Relaxed surfaces of BaRh (P-3m1)

Miller indices refer to the conventional cell with roughly a = 4.5 Å, c = 12.4 Å. A slab's termination, or an adsorbate's site, needn't be the most stable one. Unless it was free, the lattice is the bulk crystal's, which may come from another functional.

A (0001) slab (3 Ba and 3 Rh atoms, net moment 0.9 μB), relaxed in RPBE with the first 4 atoms held:
6
Lattice="4.5493 0 0 -2.2747 3.9398 0 0 0 25.0157" pbc="T T F"
Ba 0 2.627 6.738
Rh 2.275 1.313 8.662
Rh 0 0 9.138
Rh 0 2.627 9.537
Ba 2.275 1.313 11.589
Ba 0 0 15.823

A (0001) slab with H added as an adsorbate (9 Ba, 1 H and 9 Rh atoms, net moment 1.8 μB), relaxed in RPBE with the first 12 atoms held:
19
Lattice="0 7.8796 0 -6.824 3.9398 0 0 0 25.0157" pbc="T T F"
Ba -4.549 2.627 6.738
Ba 0 2.627 6.738
Ba -2.275 6.566 6.738
Rh -2.275 1.313 8.662
Rh -4.549 5.253 8.662
Rh 0 5.253 8.662
Rh 0 0 9.138
Rh -2.275 3.94 9.138
Rh -4.549 7.88 9.138
Rh -4.549 2.627 9.537
Rh 0 2.627 9.537
Rh -2.275 6.566 9.537
Ba -2.269 1.317 11.583
Ba 0 5.246 11.583
Ba -4.555 5.256 11.583
Ba 0 0.177 15.852
Ba -2.122 3.852 15.852
Ba -4.702 7.791 15.852
H 0 2.627 16.782

A (0001) slab with H added as an adsorbate (9 Ba, 1 H and 9 Rh atoms, net moment 2.1 μB), relaxed in RPBE with the first 12 atoms held:
19
Lattice="0 7.8796 0 -6.824 3.9398 0 0 0 25.0157" pbc="T T F"
Ba -4.549 2.627 6.738
Ba 0 2.627 6.738
Ba -2.275 6.566 6.738
Rh -2.275 1.313 8.662
Rh -4.549 5.253 8.662
Rh 0 5.253 8.662
Rh 0 0 9.138
Rh -2.275 3.94 9.138
Rh -4.549 7.88 9.138
Rh -4.549 2.627 9.537
Rh 0 2.627 9.537
Rh -2.275 6.566 9.537
Ba -2.274 1.316 11.591
Ba -4.549 5.255 11.573
Ba -0.001 5.256 11.591
Ba -6.68 3.991 15.891
Ba -2.418 3.991 15.891
Ba -4.549 7.682 15.885
H -4.549 5.219 16.785
